Relaxed structures from a DFT study of an SnS-type monolayer of SnTe; at -2% biaxial strain

They can include metastable forms, forms that only their symmetry keeps from distorting, and reference structures, such as a clean host or a free molecule. Many lattices were held, and may come from another functional.

A free-standing sheet (2 Sn and 2 Te atoms), relaxed in r2SCAN+rVV10:
4
Lattice="4.513 0 0 0 4.4105 0 0 0 18" pbc="T T F"
Te 0.137 0.001 7.464
Sn 2.503 2.202 7.675
Sn 0.245 0.001 10.367
Te 2.393 2.206 10.578

A free-standing sheet (2 Sn and 2 Te atoms), relaxed in r2SCAN+rVV10:
4
Lattice="4.513 0 0 0 4.4105 0 0 0 18" pbc="T T F"
Te 0.191 4.408 7.439
Sn 2.448 2.208 7.66
Sn 0.191 0.002 10.34
Te 2.448 2.203 10.561

A free-standing sheet (2 Sn and 2 Te atoms), relaxed in r2SCAN+rVV10 while held at one point of the path of reversal:
4
Lattice="4.513 0 0 0 4.4105 0 0 0 18" pbc="T T F"
Te 0.191 0.01 7.459
Sn 2.448 2.193 7.68
Sn 0.191 4.402 10.361
Te 2.448 2.216 10.583

A free-standing sheet (2 Sn and 2 Te atoms), relaxed in r2SCAN:
4
Lattice="4.5957 0 0 0 4.4149 0 0 0 18" pbc="T T F"
Te 0.098 0.001 7.482
Sn 2.589 2.205 7.658
Sn 0.292 0 10.385
Te 2.397 2.209 10.559

A free-standing sheet (2 Sn and 2 Te atoms), relaxed in r2SCAN:
4
Lattice="4.5957 0 0 0 4.4149 0 0 0 18" pbc="T T F"
Te 0.195 4.385 7.45
Sn 2.493 2.237 7.652
Sn 0.195 0.03 10.348
Te 2.493 2.178 10.55

A free-standing sheet (2 Sn and 2 Te atoms), relaxed in r2SCAN while held at one point of the path of reversal:
4
Lattice="4.5957 0 0 0 4.4149 0 0 0 18" pbc="T T F"
Te 0.195 4.395 7.475
Sn 2.493 2.226 7.669
Sn 0.194 0.02 10.373
Te 2.493 2.188 10.567

A free-standing sheet (2 Sn and 2 Te atoms), relaxed in PBEsol:
4
Lattice="4.3836 0 0 0 4.3837 0 0 0 18" pbc="T T F"
Te 0.186 0 7.393
Sn 2.378 2.192 7.7
Sn 0.186 0 10.3
Te 2.377 2.192 10.607

A free-standing sheet (2 Sn and 2 Te atoms), relaxed in LDA:
4
Lattice="4.3472 0 0 0 4.3473 0 0 0 18" pbc="T T F"
Te 0.185 0 7.406
Sn 2.358 2.174 7.702
Sn 0.184 0 10.298
Te 2.358 2.174 10.594
